Relaxed surfaces of CuPb4V3O12 (P-3)

Miller indices refer to the conventional cell with roughly a = 10.0 Å, c = 7.2 Å. A slab's termination, or an adsorbate's site, needn't be the most stable one. Unless it was free, the lattice is the bulk crystal's, which may come from another functional.

A (11-20) slab (6 Cu, 72 O, 24 Pb and 18 V atoms), relaxed in r2SCAN with the first 50 atoms held:
120
Lattice="7.1977 0 0 0 17.3311 0 0 0 29.5692" pbc="T T F"
O 5.482 1.562 11.35
O 5.482 4.359 11.601
O 1.254 0.936 11.84
Pb 3.622 2.889 12.283
Cu 6.849 2.889 12.283
Cu 0.348 14.443 12.283
Pb 3.576 14.443 12.283
O 5.944 16.395 12.726
O 1.716 12.972 12.965
O 0.579 6.078 13.122
O 1.716 15.769 13.216
V 1.658 0.147 13.334
O 3.157 5.278 13.357
Pb 5.519 10.868 13.547
Pb 5.519 6.47 13.558
O 3.157 0.764 13.816
O 5.944 13.083 13.753
O 5.482 2.744 13.898
V 1.658 5.17 14.132
O 0.579 10.685 14.104
O 1.254 3.481 14.196
V 1.658 12.015 14.386
O 0.579 0.568 14.626
O 3.157 11.289 14.68
Pb 5.519 17.325 14.747
Pb 1.679 8.672 14.822
O 6.619 8.098 14.943
O 4.041 14.708 14.889
V 5.539 13.982 15.183
V 5.539 3.496 15.437
O 5.944 5.184 15.374
O 6.619 15.311 15.465
O 1.716 5.921 15.671
O 4.041 7.902 15.753
O 1.254 12.914 15.817
Pb 1.679 2.196 16.011
Pb 1.679 15.129 16.022
O 4.041 3.387 16.212
V 5.539 8.519 16.235
O 6.619 2.587 16.448
O 5.482 10.228 16.353
O 5.482 13.025 16.604
O 1.254 9.601 16.843
Cu 0.348 5.777 17.286
Pb 3.576 5.777 17.286
Pb 3.622 11.554 17.286
Cu 6.849 11.554 17.286
O 5.944 7.73 17.729
O 1.716 4.306 17.969
O 1.716 7.103 18.219
O 2.363 9.905 7.181
Pb 3.318 11.897 7.316
O 1.002 7.565 7.705
Cu 1.373 5.833 7.924
O 3.988 7.828 7.999
O 0.567 14.513 8.048
O 1.758 4.114 8.074
V 2.434 8.529 8.147
O 3.248 14.267 8.468
Pb 5.638 15.127 8.546
Pb 6.033 8.463 8.742
Pb 5.309 2.017 8.776
O 5.597 4.159 8.843
O 4.829 11.288 8.848
O 0.434 1.89 9.056
O 1.757 12.124 9.089
V 1.737 13.907 9.108
V 1.569 3.135 9.433
O 3.03 2.259 9.76
O 2.17 8.966 9.777
Pb 1.721 17.315 9.813
O 6.572 16.677 9.971
V 5.188 5.208 10.143
O 3.559 5.537 10.133
O 6.169 6.687 10.108
O 5.842 13.614 10.221
V 5.34 11.967 10.348
O 1.597 14.581 10.684
O 4 16.57 10.813
O 1.088 3.935 10.901
Pb 1.432 6.248 10.873
Pb 1.769 10.906 11.015
O 6.528 10.962 11.067
V 5.516 17.163 11.251
O 4.047 11.948 11.458
O 3.151 14.048 18.111
V 1.682 8.833 18.318
O 0.67 15.034 18.502
Pb 5.428 15.09 18.554
Pb 5.765 2.418 18.697
O 6.11 4.731 18.668
O 3.198 9.427 18.756
O 5.601 11.416 18.885
V 1.858 14.029 19.222
O 1.356 12.382 19.348
O 3.639 3.129 19.436
V 2.01 3.457 19.426
O 1.028 1.979 19.461
O 0.625 9.32 19.598
O 4.168 6.407 19.809
Pb 5.477 8.681 19.757
O 5.027 17.031 19.793
V 5.629 5.53 20.136
O 6.764 6.776 20.513
V 5.461 12.09 20.461
O 5.44 13.873 20.48
O 1.601 4.507 20.726
O 2.368 14.709 20.722
Pb 1.165 0.203 20.827
Pb 1.889 6.648 20.794
Pb 1.559 10.87 21.023
O 3.949 11.73 21.101
V 4.764 0.137 21.422
O 5.44 4.551 21.495
O 6.631 11.483 21.521
O 3.209 0.838 21.57
Cu 5.825 2.833 21.645
O 6.196 1.1 21.865
Pb 3.88 14.099 22.253
O 4.834 16.091 22.388

A (11-20) slab (6 Cu, 72 O, 24 Pb and 18 V atoms), relaxed in r2SCAN with the first 67 atoms held:
120
Lattice="7.1977 0 0 0 17.3311 0 0 0 31.3507" pbc="T T F"
V 1.658 13.835 11.593
V 1.658 3.349 11.847
O 3.157 2.624 12.141
O 0.579 9.233 12.087
Pb 5.519 8.659 12.208
Pb 1.679 0.006 12.283
O 4.041 6.042 12.35
O 6.619 16.764 12.404
V 5.539 5.317 12.644
O 5.944 13.85 12.834
O 6.619 6.646 12.926
V 5.539 12.161 12.898
O 1.716 14.587 13.132
O 4.041 16.567 13.214
O 1.254 4.249 13.277
Pb 1.679 6.464 13.483
Pb 1.679 10.861 13.472
O 4.041 12.053 13.673
V 5.539 17.184 13.696
O 5.482 1.562 13.814
O 6.619 11.253 13.909
O 5.482 4.359 14.065
O 1.254 0.936 14.304
Pb 3.622 2.889 14.747
Cu 6.849 2.889 14.747
Cu 0.348 14.443 14.747
Pb 3.576 14.443 14.747
O 5.944 16.395 15.19
O 1.716 12.972 15.429
O 0.579 6.078 15.585
O 1.716 15.769 15.68
V 1.658 0.147 15.798
O 3.157 5.278 15.821
Pb 5.519 6.47 16.022
Pb 5.519 10.868 16.011
O 5.944 13.083 16.217
O 3.157 0.764 16.28
O 5.482 2.744 16.362
V 1.658 5.17 16.596
O 0.579 10.685 16.568
O 1.254 3.481 16.66
V 1.658 12.015 16.85
O 0.579 0.568 17.09
O 3.157 11.289 17.144
Pb 5.519 17.325 17.211
Pb 1.679 8.672 17.286
O 6.619 8.098 17.407
O 4.041 14.708 17.353
V 5.539 13.982 17.647
O 5.944 5.184 17.837
V 5.539 3.496 17.901
O 6.619 15.311 17.929
O 1.716 5.921 18.135
O 4.041 7.902 18.217
O 1.254 12.914 18.281
Pb 1.679 2.196 18.475
Pb 1.679 15.129 18.486
O 4.041 3.387 18.676
V 5.539 8.519 18.699
O 5.482 10.228 18.817
O 6.619 2.587 18.912
O 5.482 13.025 19.068
O 1.254 9.601 19.307
Cu 0.348 5.777 19.75
Pb 3.576 5.777 19.75
Pb 3.622 11.554 19.75
Cu 6.849 11.554 19.75
Pb 1.489 8.526 7.339
O 6.53 7.962 7.538
O 3.762 7.789 8.316
V 5.341 8.352 8.702
O 5.329 10.034 9
O 1.21 9.747 9.272
Pb 3.554 5.852 9.947
Pb 3.56 11.542 9.955
Cu 6.91 10.733 10.133
O 5.794 7.471 10.214
Cu 0.121 5.921 10.509
O 1.734 7.203 10.499
O 1.663 4.479 10.55
O 0.568 14.66 10.573
V 1.666 8.918 10.763
O 3.231 13.836 10.91
Pb 5.6 15.158 11.058
O 5.901 4.392 11.192
O 3.152 9.62 11.259
O 5.477 11.498 11.268
Pb 5.474 2.112 11.354
O 0.548 2.052 11.556
O 1.283 12.105 11.635
O 1.661 4.259 20.062
O 6.04 7.781 20.148
O 3.034 14.057 20.514
O 0.408 14.875 20.553
O 6.144 4.868 20.825
O 1.706 7.092 20.817
V 1.735 8.842 20.817
Pb 5.269 15.039 20.967
O 3.316 9.294 21.057
O 1.018 12.133 21.104
O 5.516 11.195 21.218
V 1.513 13.797 21.357
Pb 5.861 2.538 21.494
O 3.595 3.072 21.54
O 1.04 2.025 21.567
V 1.968 3.421 21.602
O 0.788 9.382 22.145
O 4.19 6.265 22.243
Pb 5.628 8.728 22.308
V 5.715 5.462 22.43
O 5.564 13.675 22.563
V 5.105 12.003 22.716
O 3.448 11.742 22.825
O 1.544 4.483 22.885
O 6.79 6.696 23.008
O 1.569 13.981 22.985
O 5.66 4.084 23.348
Pb 1.934 6.565 23.27
Pb 1.241 11.515 23.438
O 5.963 11.2 23.901

A (11-20) slab (6 Cu, 72 O, 24 Pb and 18 V atoms), relaxed in r2SCAN with the first 67 atoms held:
120
Lattice="7.1977 0 0 0 17.3311 0 0 0 31.3507" pbc="T T F"
V 1.658 13.835 11.593
V 1.658 3.349 11.847
O 3.157 2.624 12.141
O 0.579 9.233 12.087
Pb 5.519 8.659 12.208
Pb 1.679 0.006 12.283
O 4.041 6.042 12.35
O 6.619 16.764 12.404
V 5.539 5.317 12.644
O 5.944 13.85 12.834
O 6.619 6.646 12.926
V 5.539 12.161 12.898
O 1.716 14.587 13.132
O 4.041 16.567 13.214
O 1.254 4.249 13.277
Pb 1.679 6.464 13.483
Pb 1.679 10.861 13.472
O 4.041 12.053 13.673
V 5.539 17.184 13.696
O 5.482 1.562 13.814
O 6.619 11.253 13.909
O 5.482 4.359 14.065
O 1.254 0.936 14.304
Pb 3.622 2.889 14.747
Cu 6.849 2.889 14.747
Cu 0.348 14.443 14.747
Pb 3.576 14.443 14.747
O 5.944 16.395 15.19
O 1.716 12.972 15.429
O 0.579 6.078 15.585
O 1.716 15.769 15.68
V 1.658 0.147 15.798
O 3.157 5.278 15.821
Pb 5.519 6.47 16.022
Pb 5.519 10.868 16.011
O 5.944 13.083 16.217
O 3.157 0.764 16.28
O 5.482 2.744 16.362
V 1.658 5.17 16.596
O 0.579 10.685 16.568
O 1.254 3.481 16.66
V 1.658 12.015 16.85
O 0.579 0.568 17.09
O 3.157 11.289 17.144
Pb 5.519 17.325 17.211
Pb 1.679 8.672 17.286
O 6.619 8.098 17.407
O 4.041 14.708 17.353
V 5.539 13.982 17.647
O 5.944 5.184 17.837
V 5.539 3.496 17.901
O 6.619 15.311 17.929
O 1.716 5.921 18.135
O 4.041 7.902 18.217
O 1.254 12.914 18.281
Pb 1.679 2.196 18.475
Pb 1.679 15.129 18.486
O 4.041 3.387 18.676
V 5.539 8.519 18.699
O 5.482 10.228 18.817
O 6.619 2.587 18.912
O 5.482 13.025 19.068
O 1.254 9.601 19.307
Cu 0.348 5.777 19.75
Pb 3.576 5.777 19.75
Pb 3.622 11.554 19.75
Cu 6.849 11.554 19.75
Pb 1.427 8.624 7.329
O 6.488 7.993 7.542
O 3.686 7.849 8.253
V 5.264 8.412 8.666
O 5.268 10.096 8.928
O 1.155 9.801 9.269
Pb 3.551 5.901 9.949
Pb 3.514 11.546 9.967
Cu 6.857 10.752 10.118
O 5.656 7.567 10.197
O 1.642 7.173 10.447
O 1.718 4.443 10.532
Cu 0.136 5.834 10.581
O 0.559 14.648 10.573
V 1.624 8.904 10.734
O 3.227 13.856 10.907
Pb 5.595 15.159 11.057
O 5.927 4.419 11.17
O 3.129 9.573 11.219
O 5.456 11.495 11.266
Pb 5.478 2.119 11.351
O 0.545 2.052 11.551
O 1.304 12.101 11.635
O 1.66 4.261 20.065
O 6.037 7.783 20.15
O 3.034 14.058 20.515
O 0.407 14.875 20.554
O 6.144 4.871 20.825
O 1.706 7.093 20.818
V 1.734 8.843 20.817
Pb 5.267 15.046 20.959
O 3.315 9.296 21.059
O 1.019 12.132 21.103
O 5.521 11.194 21.217
V 1.512 13.797 21.357
Pb 5.859 2.539 21.488
O 3.592 3.071 21.544
O 1.035 2.029 21.574
V 1.965 3.424 21.607
O 0.787 9.381 22.145
O 4.19 6.266 22.244
Pb 5.626 8.73 22.306
V 5.715 5.464 22.43
O 5.563 13.68 22.554
V 5.11 12.008 22.713
O 3.455 11.742 22.825
O 1.544 4.487 22.89
O 6.789 6.698 23.008
O 1.569 13.978 22.986
O 5.661 4.085 23.346
Pb 1.934 6.569 23.27
Pb 1.245 11.513 23.438
O 5.972 11.213 23.901

A (10-10) slab (4 Cu, 48 O, 16 Pb and 12 V atoms), relaxed in r2SCAN with the first 38 atoms held:
80
Lattice="7.1977 0 0 0 10.0061 0 0 0 31.4334" pbc="T T F"
O 5.482 3.388 11.586
Pb 3.622 5.003 11.731
Cu 6.849 5.003 11.731
O 4.041 1.074 12.229
V 1.658 7.903 12.191
V 5.539 1.849 12.338
O 1.254 3.09 12.323
O 1.254 6.473 13.091
O 1.716 9.324 13.148
O 5.482 5.685 13.201
O 5.944 8.537 13.259
O 5.944 1.913 14.026
V 1.658 3.154 14.012
O 3.157 3.929 14.12
V 5.539 7.106 14.159
Cu 0.348 0 14.619
Pb 3.576 0 14.619
O 1.716 1.615 14.764
O 0.579 4.165 14.92
O 4.041 7.4 14.884
Pb 5.519 3.728 15.312
Pb 1.679 6.267 15.306
O 6.619 6.824 15.488
O 1.716 9.073 15.946
O 5.944 9.563 16.572
O 4.041 1.533 16.744
O 6.619 2.343 16.94
V 5.539 1.051 17.361
Pb 1.679 2.464 17.514
Pb 5.519 7.542 17.502
V 1.658 8.955 17.654
O 0.579 7.663 18.075
O 3.157 8.473 18.271
O 1.254 0.443 18.443
O 5.482 0.933 19.07
O 0.579 3.182 19.527
Pb 5.519 3.739 19.71
Pb 1.679 6.278 19.703
O 1.544 4.665 7.716
O 5.588 4.536 8.294
O 6.072 7.34 8.26
Pb 1.284 6.991 8.6
V 5.166 6.091 8.914
O 3.533 6.433 8.875
Pb 5.274 2.562 9.043
V 1.499 3.962 9.202
O 0.421 2.595 9.332
O 3.022 3.321 9.78
O 1.037 5.26 10.286
O 5.522 6.126 10.649
O 0.655 8.168 10.807
Pb 1.665 1.279 10.908
Pb 5.523 8.62 10.928
O 6.617 0.859 11.469
O 3.222 7.631 11.665
O 6.552 5.921 20.037
O 3.116 2.561 20.224
Pb 3.552 9.994 20.334
Cu 6.923 0.771 20.379
V 1.601 2.807 20.898
O 1.414 8.024 21.037
O 4.019 5.701 21.104
O 5.194 8.251 21.106
V 5.494 6.583 21.257
O 1.142 1.283 21.645
O 5.365 0.729 21.99
O 5.812 3.534 21.959
O 1.652 4.087 22.118
Cu 0.254 5.231 22.647
V 1.669 8.169 22.73
O 5.987 6.388 22.918
O 2.996 9.228 22.923
V 5.377 2.171 22.955
Pb 3.553 4.897 23.257
O 1.913 6.644 23.422
Pb 5.333 8.881 23.475
O 0.427 9.076 23.539
O 3.816 2.453 23.579
Pb 1.5 1.134 23.933
O 6.505 1.929 24.188

A (02-21) slab (6 Cu, 72 O, 24 Pb and 18 V atoms), relaxed in r2SCAN with the first 50 atoms held:
120
Lattice="10.0061 0 0 5.0031 16.8024 0 0 0 27.3668" pbc="T T F"
O 11.621 7.75 11.437
O 9.563 11.227 11.42
V 1.849 3.224 11.544
O 8.185 0.546 11.654
O 0.838 1.83 11.765
O 4.165 8.805 11.889
O 6.824 10.09 12
V 3.154 7.412 12.111
O 3.388 2.886 12.218
O 10.449 16.211 12.235
Cu 10.006 8.848 12.266
O 11.539 12.946 12.254
O 11.08 4.451 12.409
Pb 8.742 2.574 12.663
Pb 3.728 10.941 12.718
V 8.955 15.457 12.702
O 9.324 6.917 12.821
Pb 12.47 15.367 12.812
O 7.663 16.599 12.899
Pb 5.003 4.553 13.053
O 6.473 7.284 13.109
O 5.936 2.276 13.23
O 7.609 4.815 13.52
O 11.919 9.915 13.6
V 7.903 6.473 13.671
V 7.106 10.329 13.696
O 3.09 6.888 13.766
O 7.4 11.987 13.847
O 9.073 14.526 14.137
O 8.537 9.519 14.258
Pb 10.006 12.249 14.314
O 7.346 0.203 14.468
O 5.685 9.885 14.546
Pb 2.539 1.435 14.554
Pb 11.281 5.861 14.648
V 6.054 1.345 14.664
Pb 6.267 14.229 14.704
O 3.929 12.351 14.958
O 4.56 0.592 15.132
O 3.47 3.856 15.113
Cu 5.003 7.955 15.1
O 11.621 13.917 15.149
V 11.855 9.39 15.256
O 8.185 6.712 15.367
O 10.845 7.997 15.477
O 14.171 14.972 15.602
O 6.824 16.257 15.712
V 13.16 13.579 15.823
O 5.446 5.575 15.947
O 3.388 9.052 15.93
O 1.798 1.124 7.511
Pb 6.262 1.94 7.507
O 4.356 0.093 7.563
O 8.581 7.9 7.968
O 4.148 2.705 8.076
Cu 10.184 0.979 8.192
V 3.301 1.168 8.284
O 6.852 3.989 8.323
O 8.502 0.802 8.707
O 10.524 9.717 8.736
V 8.917 9.088 9.004
Pb 3.867 4.767 9.103
O 7.653 10.281 9.051
Pb 12.449 9.128 9.399
Pb 9.967 15.166 9.509
O 10.638 12.969 9.609
O 6.045 1.211 9.791
O 2.047 3.752 9.929
O 3.191 0.687 9.98
V 7.022 4.237 9.986
O 12.193 15.514 10.004
V 7.535 0.373 10.058
O 7.448 5.84 10.363
O 8.254 3.25 10.642
Pb 9.796 6.162 10.648
O 8.888 8.326 10.621
Pb 7.546 11.808 10.637
O 5.434 3.932 10.661
O 12.381 10.903 10.673
Pb 6.363 8.04 10.901
V 11.018 12.018 10.93
Pb 6.38 16.604 10.931
Cu 4.781 1.864 11.191
O 3.89 6.189 11.209
O 8.462 14.533 11.372
O 6.547 2.27 15.995
O 11.119 10.613 16.158
Cu 10.228 14.938 16.175
Pb 8.629 0.198 16.436
V 3.991 4.784 16.436
Pb 8.646 8.762 16.466
Pb 7.463 4.995 16.73
O 2.628 5.899 16.694
O 6.121 8.477 16.746
Pb 5.213 10.64 16.719
O 9.575 12.87 16.706
O 6.755 13.553 16.725
O 7.561 10.963 17.004
V 7.474 16.429 17.308
O 2.817 1.288 17.363
V 7.987 12.565 17.381
O 12.962 13.05 17.438
O 11.818 16.115 17.387
O 8.964 15.591 17.576
O 4.371 3.833 17.758
Pb 5.042 1.636 17.858
Pb 2.561 7.674 17.967
O 7.356 6.522 18.315
Pb 11.142 12.035 18.263
V 6.092 7.714 18.363
O 4.485 7.085 18.631
O 6.507 16 18.66
O 8.158 12.813 19.044
V 11.708 15.634 19.083
Cu 4.826 15.824 19.175
O 10.861 14.097 19.291
O 6.428 8.903 19.399
O 10.653 16.709 19.804
Pb 8.747 14.862 19.86
O 13.211 15.679 19.856
